Relaxed structures from a DFT study of Au at the coincidence interface of Cu(111) with Ru(0001)

They can include metastable forms and reference structures, such as a clean host or a free molecule. Learned potentials proposed many of the starting structures, and made any amorphous part.

A periodic cell (AuCu90Ru48), relaxed in r2SCAN with the first 25 atoms held:
139
Lattice="8.8487 2.1895 0 -6.3205 6.5684 0 0 0 23.3596" pbc="T T T"
Ru 1.865 1.82 19.224
Ru -0.64 2.51 19.224
Ru 6.286 2.876 19.211
Ru 3.736 3.631 19.201
Ru 1.248 4.398 19.211
Ru -1.245 5.075 19.206
Ru 5.706 5.415 19.201
Ru -3.764 5.81 19.211
Ru 3.176 6.228 19.201
Ru -6.305 6.564 19.224
Ru 0.625 6.946 19.206
Ru -1.931 7.631 19.206
Cu 0.414 1.442 21.442
Cu 3.009 1.428 21.478
Cu 5.542 1.465 21.459
Cu 1.751 3.516 21.503
Cu -0.872 3.696 21.478
Cu 6.797 3.752 21.503
Cu 0.398 5.747 21.459
Cu -4.779 5.815 21.503
Cu -2.171 5.871 21.459
Cu 1.633 7.959 21.478
Cu 4.341 3.645 21.597
Cu -3.459 3.742 21.597
Cu 2.886 5.696 21.597
Cu 1.683 0.738 0.169
Cu -2.121 2.926 0.216
Cu 0.394 2.899 0.172
Cu 2.964 2.903 0.216
Cu 5.524 2.897 0.228
Cu 8.018 2.892 0.17
Cu -3.395 5.145 0.228
Cu -0.878 5.104 0.188
Cu 1.643 5.055 0.229
Cu -2.091 7.304 0.186
Cu 0.42 7.256 0.186
Cu 2.93 7.268 0.215
Cu 4.207 5.095 0.274
Cu -0.85 2.169 2.249
Cu 1.675 2.185 2.247
Cu -5.891 6.56 2.246
Cu 4.222 2.184 2.262
Cu 6.759 2.166 2.255
Cu -2.121 4.372 2.269
Cu 0.395 4.357 2.263
Cu 2.936 4.361 2.284
Cu 5.48 4.364 2.284
Cu 1.682 6.545 2.263
Cu -3.369 6.581 2.256
Cu -0.845 6.557 2.253
Cu 4.21 6.564 2.282
Cu 0.422 1.453 4.31
Cu 2.955 1.464 4.309
Cu 5.488 1.452 4.31
Cu -3.374 3.64 4.335
Cu -0.852 3.631 4.324
Cu 1.673 3.636 4.325
Cu 4.212 3.642 4.33
Cu 6.743 3.635 4.319
Cu -4.624 5.838 4.314
Cu -2.106 5.833 4.316
Cu 0.42 5.825 4.316
Cu 2.95 5.823 4.326
Cu 1.698 8.016 4.307
Cu 1.723 0.749 6.349
Cu 2.974 7.268 6.347
Cu -2.114 2.901 6.391
Cu 0.412 2.911 6.395
Cu 2.942 2.929 6.383
Cu 5.473 2.911 6.379
Cu 7.992 2.922 6.354
Cu -3.356 5.101 6.383
Cu -0.84 5.095 6.37
Cu 1.685 5.096 6.38
Cu 4.218 5.096 6.398
Cu -2.092 7.302 6.359
Cu 0.438 7.293 6.361
Cu 4.175 2.202 8.426
Cu 6.685 2.189 8.448
Cu -2.08 4.338 8.436
Cu 0.434 4.393 8.449
Cu -3.288 6.549 8.438
Cu 1.699 6.542 8.425
Cu -0.823 6.566 8.388
Cu -0.868 2.22 8.492
Cu 1.702 2.261 8.487
Cu 2.956 4.402 8.476
Cu 5.466 4.353 8.477
Cu 4.281 6.508 8.482
Au -5.865 6.569 8.503
Cu 5.333 1.452 10.439
Cu -2.001 5.738 10.438
Cu 0.483 5.958 10.448
Cu 2.885 1.348 10.521
Cu -0.699 3.669 10.542
Cu 0.422 1.487 10.642
Cu -3.291 3.592 10.581
Cu 4.145 3.63 10.571
Cu 1.735 3.71 10.565
Cu 6.68 3.668 10.564
Cu -4.539 5.745 10.61
Cu 2.977 5.915 10.582
Cu 1.569 8.135 10.596
Ru 1.469 0.366 12.829
Ru 3.397 2.189 12.826
Ru 0.823 2.882 12.821
Ru 7.815 3.244 12.825
Ru -1.718 3.626 12.833
Ru 5.291 4.001 12.832
Ru 2.737 4.69 12.834
Ru 0.186 5.406 12.839
Ru -2.348 6.212 12.836
Ru 4.608 6.551 12.839
Ru 2.117 7.234 12.844
Ru -0.375 7.999 12.835
Ru 1.896 1.807 14.943
Ru -0.641 2.53 14.944
Ru 6.316 2.896 14.94
Ru 1.262 4.355 14.945
Ru -1.277 5.083 14.921
Ru -3.798 5.814 14.944
Ru 0.633 6.902 14.926
Ru -1.898 7.647 14.919
Ru 2.528 8.73 14.949
Ru 3.79 3.632 14.959
Ru 5.678 5.445 14.964
Ru 3.163 6.172 14.969
Ru 3.365 2.166 17.101
Ru 0.835 2.903 17.099
Ru 7.787 3.257 17.1
Ru -1.688 3.627 17.101
Ru 5.258 3.983 17.118
Ru 2.728 4.729 17.118
Ru 0.199 5.458 17.078
Ru -2.314 6.184 17.08
Ru 4.64 6.548 17.12
Ru -4.844 6.914 17.101
Ru 2.1 7.279 17.102
Ru -0.43 7.999 17.079

A periodic cell (AuCu90Ru48), relaxed in r2SCAN with the first 25 atoms held:
139
Lattice="8.8487 2.1895 0 -6.3205 6.5684 0 0 0 23.3596" pbc="T T T"
Ru 1.865 1.82 19.224
Ru -0.64 2.51 19.224
Ru 6.286 2.876 19.211
Ru 3.736 3.631 19.201
Ru 1.248 4.398 19.211
Ru -1.245 5.075 19.206
Ru 5.706 5.415 19.201
Ru -3.764 5.81 19.211
Ru 3.176 6.228 19.201
Ru -6.305 6.564 19.224
Ru 0.625 6.946 19.206
Ru -1.931 7.631 19.206
Cu 0.414 1.442 21.442
Cu 3.009 1.428 21.478
Cu 5.542 1.465 21.459
Cu 1.751 3.516 21.503
Cu -0.872 3.696 21.478
Cu 6.797 3.752 21.503
Cu 0.398 5.747 21.459
Cu -4.779 5.815 21.503
Cu -2.171 5.871 21.459
Cu 1.633 7.959 21.478
Cu 4.341 3.645 21.597
Cu -3.459 3.742 21.597
Cu 2.886 5.696 21.597
Cu 1.685 0.736 0.171
Cu -2.116 2.922 0.216
Cu 0.396 2.896 0.172
Cu 2.965 2.901 0.215
Cu 5.528 2.893 0.228
Cu 8.021 2.889 0.174
Cu -3.391 5.143 0.226
Cu -0.874 5.103 0.184
Cu 1.647 5.054 0.227
Cu -2.09 7.302 0.184
Cu 0.425 7.255 0.185
Cu 2.934 7.267 0.217
Cu 4.212 5.093 0.273
Cu 1.678 2.18 2.249
Cu -0.84 6.555 2.245
Cu -0.842 2.163 2.255
Cu 4.224 2.179 2.259
Cu 6.765 2.16 2.261
Cu -2.11 4.368 2.261
Cu 0.402 4.355 2.255
Cu 2.943 4.36 2.279
Cu 5.49 4.356 2.281
Cu 1.69 6.545 2.262
Cu -5.885 6.555 2.256
Cu -3.366 6.575 2.256
Cu 4.221 6.561 2.281
Cu 0.432 1.442 4.328
Cu 2.952 1.448 4.308
Cu 5.488 1.447 4.308
Cu -3.349 3.633 4.322
Cu -0.834 3.624 4.318
Cu 1.681 3.635 4.314
Cu 4.223 3.633 4.319
Cu 6.76 3.623 4.33
Cu -4.617 5.828 4.325
Cu -2.097 5.826 4.304
Cu 0.423 5.827 4.301
Cu 2.962 5.829 4.321
Cu 1.707 8.012 4.322
Cu 2.95 2.884 6.343
Cu 1.669 5.119 6.336
Cu 4.262 5.111 6.347
Cu 1.704 0.712 6.397
Cu -2.077 2.884 6.388
Cu 0.431 2.896 6.397
Cu 5.491 2.902 6.38
Cu 8.034 2.896 6.405
Cu -3.339 5.092 6.377
Cu -0.834 5.086 6.356
Cu -2.094 7.281 6.353
Cu 0.437 7.297 6.359
Cu 2.985 7.292 6.389
Cu 4.217 2.13 8.42
Cu 6.748 2.185 8.445
Cu -2.071 4.319 8.433
Cu 0.39 4.371 8.444
Cu -3.332 6.534 8.442
Cu -0.82 6.548 8.38
Cu 1.706 6.648 8.43
Cu -0.819 2.149 8.498
Cu 1.669 2.134 8.492
Cu 5.541 4.348 8.472
Au 2.963 4.394 8.479
Cu -5.857 6.56 8.496
Cu 4.292 6.597 8.475
Cu 5.393 1.417 10.43
Cu -1.986 5.715 10.437
Cu 0.511 5.935 10.438
Cu 2.929 1.316 10.53
Cu -0.696 3.63 10.543
Cu 1.639 8.133 10.539
Cu 0.445 1.437 10.604
Cu -3.291 3.59 10.579
Cu 4.185 3.58 10.624
Cu 1.736 3.654 10.617
Cu 6.701 3.652 10.566
Cu -4.567 5.771 10.562
Cu 2.99 5.934 10.627
Ru 1.471 0.364 12.821
Ru 3.388 2.189 12.835
Ru 0.815 2.877 12.829
Ru 7.818 3.244 12.821
Ru -1.722 3.63 12.834
Ru 5.297 4.004 12.844
Ru 2.737 4.689 12.846
Ru 0.184 5.409 12.835
Ru -2.347 6.215 12.836
Ru 4.607 6.555 12.834
Ru 2.109 7.238 12.834
Ru -0.384 8.004 12.84
Ru 1.892 1.806 14.945
Ru -0.646 2.529 14.949
Ru 6.317 2.897 14.944
Ru 1.259 4.355 14.943
Ru -1.279 5.085 14.923
Ru -3.8 5.816 14.944
Ru 0.631 6.904 14.922
Ru -1.899 7.648 14.921
Ru 2.526 8.73 14.947
Ru 3.789 3.633 14.964
Ru 5.675 5.45 14.965
Ru 3.161 6.176 14.965
Ru 3.364 2.166 17.102
Ru 0.833 2.903 17.1
Ru 7.787 3.257 17.101
Ru -1.689 3.628 17.101
Ru 5.258 3.984 17.12
Ru 2.727 4.73 17.118
Ru 0.199 5.459 17.078
Ru -2.315 6.185 17.079
Ru 4.638 6.549 17.12
Ru -4.845 6.913 17.102
Ru 2.099 7.28 17.101
Ru -0.43 7.999 17.08

A periodic cell (AuCu90Ru48), relaxed in r2SCAN with the first 25 atoms held:
139
Lattice="8.8487 2.1895 0 -6.3205 6.5684 0 0 0 23.3596" pbc="T T T"
Ru 1.865 1.82 19.224
Ru -0.64 2.51 19.224
Ru 6.286 2.876 19.211
Ru 3.736 3.631 19.201
Ru 1.248 4.398 19.211
Ru -1.245 5.075 19.206
Ru 5.706 5.415 19.201
Ru -3.764 5.81 19.211
Ru 3.176 6.228 19.201
Ru -6.305 6.564 19.224
Ru 0.625 6.946 19.206
Ru -1.931 7.631 19.206
Cu 0.414 1.442 21.442
Cu 3.009 1.428 21.478
Cu 5.542 1.465 21.459
Cu 1.751 3.516 21.503
Cu -0.872 3.696 21.478
Cu 6.797 3.752 21.503
Cu 0.398 5.747 21.459
Cu -4.779 5.815 21.503
Cu -2.171 5.871 21.459
Cu 1.633 7.959 21.478
Cu 4.341 3.645 21.597
Cu -3.459 3.742 21.597
Cu 2.886 5.696 21.597
Cu 1.69 0.743 0.17
Cu -2.113 2.929 0.217
Cu 0.401 2.902 0.171
Cu 2.972 2.907 0.217
Cu 5.533 2.901 0.231
Cu 8.025 2.895 0.172
Cu -0.869 5.109 0.184
Cu 1.652 5.059 0.229
Cu -3.386 5.151 0.225
Cu -2.084 7.31 0.185
Cu 0.43 7.262 0.187
Cu 2.939 7.272 0.216
Cu 4.217 5.099 0.274
Cu -0.836 2.174 2.25
Cu 1.688 2.193 2.247
Cu -5.877 6.565 2.249
Cu -0.83 6.568 2.247
Cu 4.235 2.193 2.267
Cu 6.774 2.172 2.263
Cu -2.104 4.382 2.261
Cu 0.41 4.366 2.255
Cu 2.955 4.371 2.283
Cu 5.497 4.37 2.289
Cu -3.356 6.592 2.255
Cu 1.701 6.554 2.262
Cu 4.232 6.574 2.282
Cu 0.443 1.455 4.312
Cu 2.965 1.478 4.315
Cu 5.505 1.462 4.315
Cu -3.34 3.649 4.334
Cu -0.829 3.641 4.31
Cu 6.772 3.638 4.332
Cu 1.699 3.654 4.315
Cu 4.237 3.653 4.338
Cu 0.443 5.841 4.302
Cu 2.987 5.847 4.323
Cu -4.603 5.851 4.319
Cu -2.09 5.85 4.302
Cu 1.722 8.024 4.32
Cu 0.447 2.894 6.35
Cu -0.839 5.128 6.324
Cu 1.751 5.147 6.336
Cu 1.726 0.742 6.386
Cu -2.071 2.901 6.394
Cu 2.969 2.944 6.386
Cu 5.509 2.921 6.39
Cu 8.049 2.911 6.398
Cu -3.334 5.113 6.376
Cu 4.262 5.118 6.4
Cu -2.087 7.321 6.357
Cu 0.465 7.311 6.365
Cu 3.01 7.318 6.387
Cu 4.213 2.216 8.425
Cu 6.776 2.211 8.446
Cu -2.111 4.343 8.437
Cu -3.32 6.554 8.435
Cu -0.826 6.644 8.387
Cu 1.789 6.667 8.448
Cu -0.822 2.142 8.501
Cu 1.746 2.161 8.481
Au 0.473 4.415 8.464
Cu 3.044 4.417 8.48
Cu 5.507 4.369 8.48
Cu -5.821 6.59 8.486
Cu 4.278 6.573 8.475
Cu 5.41 1.508 10.43
Cu -1.949 5.766 10.434
Cu 2.957 1.335 10.519
Cu 0.545 6.065 10.513
Cu 1.7 8.197 10.536
Cu 0.485 1.478 10.597
Cu -3.269 3.627 10.582
Cu 4.192 3.645 10.572
Cu -0.681 3.661 10.613
Cu 1.799 3.676 10.607
Cu 6.72 3.696 10.565
Cu -4.543 5.783 10.553
Cu 3.022 5.922 10.587
Ru 3.386 2.19 12.826
Ru 0.817 2.878 12.83
Ru 7.817 3.244 12.816
Ru -1.728 3.623 12.848
Ru 5.292 3.997 12.836
Ru 2.736 4.692 12.838
Ru 0.176 5.395 12.849
Ru -2.353 6.207 12.837
Ru 4.603 6.552 12.836
Ru -4.854 6.927 12.816
Ru 2.101 7.229 12.823
Ru -0.387 7.992 12.838
Ru 1.891 1.803 14.942
Ru -0.646 2.525 14.948
Ru 6.315 2.893 14.936
Ru 1.259 4.351 14.948
Ru -1.283 5.081 14.93
Ru -3.804 5.813 14.943
Ru 0.63 6.901 14.926
Ru -1.901 7.645 14.916
Ru 2.524 8.726 14.943
Ru 3.786 3.63 14.959
Ru 5.669 5.445 14.968
Ru 3.157 6.175 14.965
Ru 3.363 2.164 17.099
Ru 0.833 2.901 17.1
Ru 7.785 3.255 17.101
Ru -1.69 3.626 17.101
Ru 5.256 3.981 17.118
Ru 2.727 4.729 17.118
Ru 0.198 5.458 17.078
Ru -2.318 6.184 17.081
Ru 4.636 6.548 17.12
Ru -4.847 6.912 17.101
Ru 2.097 7.279 17.101
Ru -0.432 7.998 17.08

A periodic cell (AuCu90Ru48), relaxed in r2SCAN with the first 25 atoms held:
139
Lattice="8.8487 2.1895 0 -6.3205 6.5684 0 0 0 23.3596" pbc="T T T"
Ru 1.865 1.82 19.224
Ru -0.64 2.51 19.224
Ru 6.286 2.876 19.211
Ru 3.736 3.631 19.201
Ru 1.248 4.398 19.211
Ru -1.245 5.075 19.206
Ru 5.706 5.415 19.201
Ru -3.764 5.81 19.211
Ru 3.176 6.228 19.201
Ru -6.305 6.564 19.224
Ru 0.625 6.946 19.206
Ru -1.931 7.631 19.206
Cu 0.414 1.442 21.442
Cu 3.009 1.428 21.478
Cu 5.542 1.465 21.459
Cu 1.751 3.516 21.503
Cu -0.872 3.696 21.478
Cu 6.797 3.752 21.503
Cu 0.398 5.747 21.459
Cu -4.779 5.815 21.503
Cu -2.171 5.871 21.459
Cu 1.633 7.959 21.478
Cu 4.341 3.645 21.597
Cu -3.459 3.742 21.597
Cu 2.886 5.696 21.597
Cu 1.686 0.732 0.172
Cu -2.117 2.917 0.215
Cu 0.397 2.89 0.172
Cu 2.966 2.895 0.217
Cu 5.527 2.888 0.227
Cu 8.021 2.884 0.17
Cu 1.647 5.048 0.228
Cu -3.391 5.139 0.228
Cu -0.874 5.096 0.185
Cu 0.425 7.248 0.183
Cu -2.089 7.297 0.185
Cu 2.934 7.262 0.215
Cu 4.21 5.088 0.274
Cu -0.843 2.151 2.25
Cu -5.884 6.547 2.249
Cu -0.837 6.541 2.245
Cu 6.763 2.148 2.254
Cu 1.681 2.171 2.255
Cu 4.224 2.168 2.263
Cu 0.403 4.341 2.257
Cu 2.942 4.349 2.285
Cu 5.486 4.346 2.281
Cu -2.113 4.356 2.261
Cu 1.69 6.533 2.261
Cu -3.364 6.568 2.259
Cu 4.218 6.553 2.283
Cu 0.432 1.43 4.325
Cu 2.956 1.441 4.322
Cu 5.49 1.423 4.303
Cu -3.36 3.615 4.324
Cu -0.837 3.606 4.313
Cu 1.684 3.62 4.332
Cu 4.218 3.617 4.327
Cu 6.755 3.604 4.317
Cu -4.617 5.822 4.319
Cu -2.095 5.809 4.303
Cu 0.435 5.804 4.304
Cu 2.961 5.813 4.327
Cu 1.708 8 4.31
Cu -0.815 5.066 6.342
Cu 0.451 7.266 6.344
Cu 1.706 0.707 6.397
Cu -2.09 2.86 6.368
Cu 0.429 2.88 6.401
Cu 2.949 2.895 6.394
Cu 5.484 2.866 6.362
Cu 8.027 2.884 6.39
Cu -3.345 5.074 6.362
Cu 1.706 5.082 6.381
Cu 4.225 5.072 6.378
Cu -2.096 7.262 6.357
Cu 2.982 7.281 6.372
Cu 4.186 2.143 8.421
Cu 6.752 2.141 8.415
Cu -2.037 4.321 8.366
Cu 0.467 4.349 8.439
Cu 5.482 4.283 8.396
Cu -3.345 6.512 8.435
Cu -0.805 6.529 8.357
Cu 4.234 6.54 8.409
Cu 1.739 6.563 8.41
Cu -0.826 2.136 8.49
Cu 1.691 2.159 8.492
Cu 2.97 4.358 8.469
Cu -5.867 6.548 8.47
Cu 5.392 1.385 10.411
Cu -1.956 5.749 10.414
Cu 0.513 5.903 10.421
Cu 2.918 1.29 10.53
Cu 6.708 3.519 10.536
Au -3.283 3.559 10.523
Cu -0.64 3.624 10.549
Cu -4.645 5.778 10.544
Cu 1.651 8.073 10.509
Cu 0.438 1.42 10.592
Cu 4.15 3.519 10.57
Cu 1.765 3.641 10.554
Cu 2.942 5.872 10.557
Ru 1.476 0.367 12.818
Ru 3.39 2.191 12.829
Ru 0.821 2.883 12.816
Ru 7.824 3.249 12.818
Ru 5.293 4.001 12.842
Ru 2.734 4.692 12.832
Ru 0.184 5.417 12.832
Ru -2.344 6.218 12.835
Ru 2.117 7.239 12.827
Ru -0.38 8.011 12.829
Ru -1.706 3.634 12.861
Ru 4.601 6.566 12.877
Ru 1.894 1.81 14.943
Ru -0.639 2.529 14.946
Ru 6.319 2.9 14.938
Ru 1.262 4.358 14.938
Ru -1.274 5.09 14.926
Ru -3.799 5.823 14.948
Ru 0.632 6.908 14.919
Ru -1.897 7.65 14.918
Ru 2.528 8.733 14.943
Ru 3.79 3.635 14.957
Ru 5.677 5.45 14.973
Ru 3.157 6.177 14.968
Ru 3.365 2.167 17.099
Ru 0.835 2.905 17.099
Ru 7.788 3.258 17.102
Ru -1.686 3.629 17.103
Ru 5.258 3.983 17.12
Ru 2.727 4.73 17.119
Ru 0.201 5.461 17.077
Ru -2.313 6.187 17.082
Ru 4.638 6.551 17.122
Ru -4.845 6.915 17.101
Ru 2.099 7.281 17.099
Ru -0.428 8.001 17.078

A periodic cell (AuCu90Ru48), relaxed in r2SCAN with the first 25 atoms held:
139
Lattice="8.8487 2.1895 0 -6.3205 6.5684 0 0 0 23.3596" pbc="T T T"
Ru 1.865 1.82 19.224
Ru -0.64 2.51 19.224
Ru 6.286 2.876 19.211
Ru 3.736 3.631 19.201
Ru 1.248 4.398 19.211
Ru -1.245 5.075 19.206
Ru 5.706 5.415 19.201
Ru -3.764 5.81 19.211
Ru 3.176 6.228 19.201
Ru -6.305 6.564 19.224
Ru 0.625 6.946 19.206
Ru -1.931 7.631 19.206
Cu 0.414 1.442 21.442
Cu 3.009 1.428 21.478
Cu 5.542 1.465 21.459
Cu 1.751 3.516 21.503
Cu -0.872 3.696 21.478
Cu 6.797 3.752 21.503
Cu 0.398 5.747 21.459
Cu -4.779 5.815 21.503
Cu -2.171 5.871 21.459
Cu 1.633 7.959 21.478
Cu 4.341 3.645 21.597
Cu -3.459 3.742 21.597
Cu 2.886 5.696 21.597
Cu 1.674 0.735 0.172
Cu -2.127 2.92 0.215
Cu 0.386 2.895 0.169
Cu 2.956 2.9 0.215
Cu 5.518 2.891 0.228
Cu 8.011 2.887 0.171
Cu -3.404 5.141 0.228
Cu -0.887 5.1 0.183
Cu 1.636 5.053 0.227
Cu -2.101 7.301 0.185
Cu 0.414 7.252 0.186
Cu 2.923 7.265 0.219
Cu 4.201 5.093 0.275
Cu -0.861 2.159 2.248
Cu 1.659 2.18 2.246
Cu -0.862 6.548 2.245
Cu 4.204 2.176 2.259
Cu 6.746 2.154 2.256
Cu -2.137 4.361 2.261
Cu 0.378 4.353 2.253
Cu 2.922 4.36 2.281
Cu 5.468 4.353 2.281
Cu 1.669 6.54 2.269
Cu -5.905 6.552 2.257
Cu -3.388 6.572 2.256
Cu 4.197 6.558 2.29
Cu 0.406 1.44 4.323
Cu 2.922 1.449 4.306
Cu 5.463 1.436 4.299
Cu -3.392 3.619 4.333
Cu -0.872 3.618 4.311
Cu 1.643 3.64 4.311
Cu 4.19 3.632 4.319
Cu 6.736 3.618 4.316
Cu -4.648 5.826 4.332
Cu -2.132 5.811 4.3
Cu 0.394 5.82 4.31
Cu 2.93 5.822 4.338
Cu 1.679 8.006 4.325
Cu 2.872 2.931 6.33
Cu 5.478 2.907 6.336
Cu -2.134 7.245 6.317
Cu 1.667 0.714 6.4
Cu -2.127 2.878 6.382
Cu 0.38 2.895 6.388
Cu 8.003 2.891 6.398
Cu -3.389 5.069 6.383
Cu -0.867 5.072 6.354
Cu 1.651 5.107 6.381
Cu 4.186 5.085 6.399
Cu 0.408 7.283 6.365
Cu 2.948 7.285 6.399
Au 4.133 2.176 8.437
Cu -2.108 4.308 8.428
Cu 0.404 4.364 8.436
Cu -0.845 6.5 8.388
Cu 1.69 6.587 8.435
Cu -0.879 2.145 8.488
Cu 1.572 2.174 8.493
Cu 6.746 2.169 8.451
Cu 2.888 4.435 8.478
Cu 5.466 4.387 8.472
Cu -5.91 6.544 8.497
Cu -3.42 6.468 8.452
Cu 4.21 6.532 8.48
Cu -2.056 5.689 10.44
Cu 0.458 5.91 10.433
Cu 5.338 1.384 10.514
Cu -0.726 3.622 10.525
Cu 1.584 8.106 10.545
Cu 2.836 1.284 10.577
Cu 0.384 1.426 10.6
Cu -3.329 3.579 10.578
Cu 4.123 3.637 10.624
Cu 6.656 3.636 10.563
Cu 1.709 3.669 10.555
Cu -4.656 5.735 10.565
Cu 2.935 5.887 10.58
Ru 1.477 0.366 12.815
Ru 3.403 2.189 12.838
Ru 0.823 2.879 12.814
Ru 7.817 3.248 12.819
Ru -1.717 3.635 12.829
Ru 5.298 4.005 12.842
Ru 2.738 4.688 12.832
Ru 0.193 5.414 12.841
Ru -2.336 6.221 12.838
Ru 4.612 6.559 12.834
Ru 2.121 7.24 12.833
Ru -0.367 8.008 12.864
Ru 1.897 1.809 14.942
Ru -0.638 2.532 14.941
Ru 1.264 4.354 14.939
Ru -1.273 5.085 14.921
Ru -3.796 5.818 14.938
Ru 0.64 6.903 14.931
Ru -1.894 7.65 14.93
Ru 2.531 8.733 14.945
Ru 6.322 2.903 14.951
Ru 3.793 3.636 14.964
Ru 5.68 5.451 14.963
Ru 3.166 6.176 14.963
Ru 3.365 2.168 17.101
Ru 0.836 2.904 17.099
Ru 7.791 3.259 17.101
Ru -1.686 3.629 17.1
Ru 5.259 3.986 17.12
Ru 2.729 4.731 17.118
Ru 0.201 5.458 17.079
Ru -2.313 6.184 17.08
Ru 4.641 6.55 17.119
Ru -4.843 6.915 17.1
Ru 2.103 7.281 17.1
Ru -0.426 8 17.082

A periodic cell (AuCu90Ru48), relaxed in r2SCAN with the first 25 atoms held:
139
Lattice="8.8487 2.1895 0 -6.3205 6.5684 0 0 0 23.3596" pbc="T T T"
Ru 1.865 1.82 19.224
Ru -0.64 2.51 19.224
Ru 6.286 2.876 19.211
Ru 3.736 3.631 19.201
Ru 1.248 4.398 19.211
Ru -1.245 5.075 19.206
Ru 5.706 5.415 19.201
Ru -3.764 5.81 19.211
Ru 3.176 6.228 19.201
Ru -6.305 6.564 19.224
Ru 0.625 6.946 19.206
Ru -1.931 7.631 19.206
Cu 0.414 1.442 21.442
Cu 3.009 1.428 21.478
Cu 5.542 1.465 21.459
Cu 1.751 3.516 21.503
Cu -0.872 3.696 21.478
Cu 6.797 3.752 21.503
Cu 0.398 5.747 21.459
Cu -4.779 5.815 21.503
Cu -2.171 5.871 21.459
Cu 1.633 7.959 21.478
Cu 4.341 3.645 21.597
Cu -3.459 3.742 21.597
Cu 2.886 5.696 21.597
Cu 1.684 0.737 0.169
Cu -2.119 2.924 0.215
Cu 0.395 2.896 0.17
Cu 2.965 2.901 0.215
Cu 5.526 2.894 0.228
Cu 8.018 2.889 0.169
Cu -3.394 5.144 0.227
Cu -0.877 5.103 0.186
Cu 1.645 5.053 0.228
Cu -2.09 7.303 0.186
Cu 0.422 7.254 0.186
Cu 2.931 7.266 0.215
Cu 4.209 5.093 0.272
Cu -0.848 2.164 2.245
Cu 1.677 2.182 2.245
Cu -5.889 6.555 2.245
Cu 4.224 2.18 2.262
Cu 6.76 2.159 2.256
Cu -2.119 4.369 2.263
Cu 0.398 4.354 2.257
Cu 2.941 4.359 2.282
Cu 5.483 4.359 2.281
Cu 1.685 6.541 2.263
Cu -3.368 6.577 2.257
Cu -0.843 6.553 2.251
Cu 4.213 6.561 2.282
Cu 0.426 1.445 4.306
Cu 5.487 1.444 4.311
Cu 2.953 1.457 4.31
Cu -3.369 3.633 4.329
Cu -0.848 3.626 4.311
Cu 1.68 3.636 4.316
Cu 4.219 3.637 4.328
Cu 6.751 3.625 4.316
Cu -4.624 5.832 4.315
Cu -2.104 5.827 4.312
Cu 0.424 5.819 4.312
Cu 2.955 5.822 4.329
Cu 1.702 8.008 4.31
Cu 1.701 0.723 6.367
Cu -2.108 2.89 6.373
Cu 0.422 2.904 6.368
Cu 2.953 2.921 6.372
Cu 5.486 2.904 6.375
Cu 8.022 2.898 6.368
Cu -3.359 5.092 6.376
Cu -0.837 5.085 6.36
Cu 1.694 5.096 6.377
Cu 4.222 5.093 6.396
Cu -2.1 7.291 6.359
Cu 0.442 7.284 6.358
Cu 2.977 7.281 6.372
Cu -0.862 2.178 8.413
Cu 1.718 2.202 8.411
Cu 4.198 2.188 8.414
Cu 6.745 2.179 8.419
Cu -2.089 4.332 8.421
Cu 0.445 4.374 8.425
Cu -5.867 6.523 8.411
Cu -3.351 6.538 8.42
Cu -0.825 6.554 8.375
Cu 1.728 6.572 8.418
Cu 5.469 4.35 8.467
Cu 2.961 4.39 8.467
Cu 4.253 6.541 8.468
Cu 5.394 1.437 10.415
Cu -2.015 5.747 10.421
Cu 0.486 5.924 10.425
Cu 2.99 1.325 10.501
Au 0.436 1.444 10.532
Cu -0.732 3.717 10.513
Cu 1.589 8.057 10.506
Cu -3.297 3.588 10.571
Cu 4.154 3.613 10.567
Cu 6.645 3.634 10.557
Cu 1.751 3.73 10.558
Cu -4.55 5.733 10.557
Cu 2.988 5.899 10.573
Ru 3.391 2.191 12.829
Ru 0.823 2.893 12.848
Ru 7.807 3.242 12.845
Ru -1.72 3.628 12.83
Ru 5.289 4.003 12.833
Ru 2.738 4.691 12.834
Ru 0.186 5.411 12.835
Ru -2.344 6.211 12.836
Ru 4.608 6.554 12.834
Ru -4.841 6.924 12.849
Ru 2.113 7.239 12.829
Ru -0.384 8.003 12.834
Ru 1.896 1.808 14.947
Ru -0.645 2.531 14.947
Ru 6.311 2.897 14.943
Ru 1.262 4.36 14.945
Ru -1.276 5.084 14.922
Ru -3.796 5.812 14.947
Ru 0.632 6.905 14.922
Ru -1.899 7.648 14.919
Ru 2.527 8.727 14.948
Ru 3.788 3.634 14.961
Ru 5.676 5.447 14.962
Ru 3.162 6.177 14.964
Ru 3.365 2.166 17.102
Ru 0.834 2.904 17.101
Ru 7.786 3.257 17.102
Ru -1.689 3.628 17.101
Ru 5.258 3.984 17.119
Ru 2.727 4.73 17.118
Ru 0.199 5.46 17.078
Ru -2.314 6.185 17.08
Ru 4.639 6.548 17.12
Ru -4.844 6.913 17.103
Ru 2.099 7.279 17.101
Ru -0.43 7.999 17.08
